Relaxed structures: In0.1875Ga0.8125Sb/GaAs0.25Sb0.75 on InAs(001)

Each layer is strained to the substrate's lattice, and an alloy is one quasirandom cell.

A superlattice of the two layers (As6Ga44In4Sb42), relaxed in r2SCAN:
96
Lattice="8.6069 0 0 0 8.6069 0 0 0 36.5881" pbc="T T T"
Ga 0.029 4.223 0.733
In 8.606 0.085 0.788
Ga 4.274 4.312 0.778
Ga 4.302 8.599 0.821
Sb 2.158 4.29 2.338
Sb 6.447 4.291 2.286
Sb 2.244 0.004 2.428
Sb 6.361 0.005 2.424
Ga 2.213 2.169 3.922
Ga 6.39 2.182 3.901
Ga 2.186 6.431 3.901
Ga 6.42 6.42 3.884
Sb 8.6 2.156 5.332
Sb 8.603 6.448 5.346
Sb 4.307 2.168 5.541
Sb 4.307 6.436 5.506
In 8.604 0.004 7.074
In 0 4.298 7.083
Ga 4.304 4.31 7.076
Ga 4.306 8.599 7.076
Sb 2.256 4.304 8.705
Sb 6.352 4.304 8.705
Sb 2.24 8.606 8.726
Sb 6.366 8.606 8.726
Ga 2.21 2.169 10.249
Ga 6.4 2.167 10.244
Ga 2.208 6.438 10.249
Ga 6.401 6.44 10.243
Sb 8.604 2.238 11.702
Sb 8.604 6.368 11.697
Sb 4.31 2.154 11.859
Sb 4.309 6.453 11.855
Ga 8.595 4.307 13.342
In 0.001 8.603 13.338
Ga 4.305 -0.001 13.384
Ga 4.316 4.305 13.394
Sb 2.144 4.308 14.892
Sb 6.464 4.307 14.948
Sb 2.232 8.603 14.982
Sb 6.378 8.601 14.987
Ga 6.442 2.146 16.498
Ga 2.165 2.177 16.452
Ga 2.179 6.431 16.471
Ga 6.432 6.46 16.518
Sb 0.023 2.134 17.992
Sb 4.28 2.159 18.025
Sb 0.025 6.476 17.989
Sb 4.282 6.451 18.071
Ga 0.006 4.309 19.478
Ga 4.197 0.026 19.606
Ga 4.299 4.282 19.57
Ga 0.105 8.604 19.563
As 2.127 0.017 21.038
Sb 6.476 0.013 21.017
Sb 2.119 4.297 21.043
Sb 6.489 4.29 21.04
Ga 2.057 2.064 22.506
Ga 6.464 6.465 22.525
Ga 2.137 6.556 22.455
Ga 6.565 2.14 22.575
As 0.019 2.13 23.978
Sb 4.298 2.134 23.963
Sb 0.012 6.471 24.027
Sb 4.287 6.472 24.012
Ga 0.001 0.12 25.448
Ga 0.013 4.178 25.43
Ga 4.304 0.028 25.524
Ga 4.291 4.273 25.5
Sb 2.135 0.05 27.005
Sb 6.473 0.052 27.006
Sb 2.137 4.244 27.008
Sb 6.469 4.254 27.014
Ga 2.132 6.453 28.434
Ga 6.476 6.475 28.466
Ga 2.15 2.142 28.618
Ga 6.452 2.13 28.636
As 0.016 2.133 29.973
As 4.283 2.125 29.968
Sb 0.018 6.47 29.982
Sb 4.286 6.475 29.966
Ga 4.297 4.181 31.344
Ga 0.086 0.107 31.437
Ga 0.005 4.194 31.352
Ga 4.206 0.12 31.46
As 2.127 0.07 32.89
Sb 6.469 0.061 32.902
Sb 6.452 4.245 32.861
Sb 2.153 4.262 32.864
Ga 2.157 6.553 34.237
Ga 6.441 6.443 34.316
Ga 2.073 2.086 34.393
Ga 6.545 2.17 34.486
As 0.026 2.225 35.836
Sb 0.017 6.393 35.784
Sb 4.28 6.477 35.836
Sb 4.287 2.133 35.892
